Relaxed point defects in In2Al4O9 (P-3c1)

Each is one defect in a periodic cell, named by the atoms that it adds and removes. Nearby atoms may have rearranged, and its site needn't be the most stable one. Unless it was free, the lattice is the bulk crystal's, which may come from another functional.

One interstitial Ca atom (Al24CaIn12O54), relaxed in r2SCAN with the lattice free:
91
Lattice="1.0714 -0.8045 -14.4388 8.5308 3.5711 -14.7792 6.4255 -3.6375 13.584" pbc="T T T"
Al 12.072 1.124 -22.364
Al 7.184 1.166 -22.047
O 8.513 1.121 -20.514
Al 7.974 1.066 -18.743
O 11.279 1.084 -18.528
O 8.958 2.473 -18.256
O 6.316 1.19 -18.146
O 9.858 1.144 -16.028
O 7.177 2.239 -15.764
O 4.873 1.12 -15.679
Al 8.257 0.817 -15.042
O 13.973 -0.606 -14.282
O 11.927 0.899 -14.056
O 8.982 -0.583 -13.884
O 9.239 1.939 -13.747
O 6.942 0.919 -13.649
O 3.999 -0.573 -13.498
In 10.966 -0.78 -13.239
In 5.969 -0.748 -12.815
In 0.999 -0.738 -12.455
Al 8.53 0.706 -12.319
O 12.755 -0.833 -11.894
Al 3.54 0.72 -11.894
O 10.269 0.614 -11.619
O 7.75 -0.79 -11.476
O 7.754 2.119 -11.366
O 5.276 0.625 -11.213
O 2.799 -0.788 -11.054
Al 11.125 2.031 -10.732
Al 6.164 2.064 -10.371
In 11.282 -0.904 -10.228
O 14.351 -1.114 -9.797
In 6.232 -0.9 -9.755
In 1.254 -0.795 -9.451
O 9.384 -1.12 -9.444
O 12.05 0.876 -9.334
O 9.73 1.801 -9.344
O 7.074 0.968 -9.069
O 4.745 1.774 -8.923
O 4.363 -1.091 -8.815
Al 13.766 0.3 -8.816
Al 8.747 0.363 -8.674
Al 8.602 -2.464 -8.069
Al 3.775 0.39 -7.945
O 12.951 -0.964 -7.811
O 7.684 -0.917 -7.734
O 9.923 0.564 -7.24
O 2.825 -0.912 -6.86
O 5.091 0.694 -6.751
O 9.676 -2.337 -6.522
Ca 11.584 -0.965 -6.254
O 4.687 -2.615 -6.128
In 6.091 -1.045 -6.071
In 8.548 -0.068 -5.812
In 1.335 -0.723 -5.494
Al 9.433 -2.6 -4.762
Al 4.421 -2.604 -4.336
O 12.628 0.221 -4.274
O 10.332 -1.149 -4.186
O 7.839 -2.487 -3.996
O 5.395 -1.204 -3.795
O 7.693 0.389 -3.703
O 2.647 0.239 -3.609
Al 12.022 -1.212 -3.3
Al 7.053 -1.2 -2.901
In 9.578 0.287 -2.643
Al 2.064 -1.18 -2.539
In 4.563 0.296 -2.445
O 11.506 0.061 -1.873
O 8.614 -1.355 -1.711
O 6.329 -2.486 -1.627
O 6.461 0.082 -1.477
O 3.628 -1.356 -1.408
Al 9.718 -2.801 -1.057
O 1.527 0.109 -1.123
Al 12.267 -1.344 -0.687
Al 4.745 -2.758 -0.644
Al 7.266 -1.33 -0.285
Al 2.279 -1.298 0.083
O 10.69 -1.68 0.23
O 8.399 -2.707 0.349
O 5.686 -1.648 0.661
Al 4.99 -2.883 2.087
O 9.185 -1.511 2.637
O 6.748 -2.966 2.727
O 4.185 -1.487 3.072
Al 7.584 -1.517 3.605
O 6.192 -1.895 4.988
O 8.549 -2.724 5.071
O 6.543 -2.951 7.191
In 5.999 -3.306 11.596
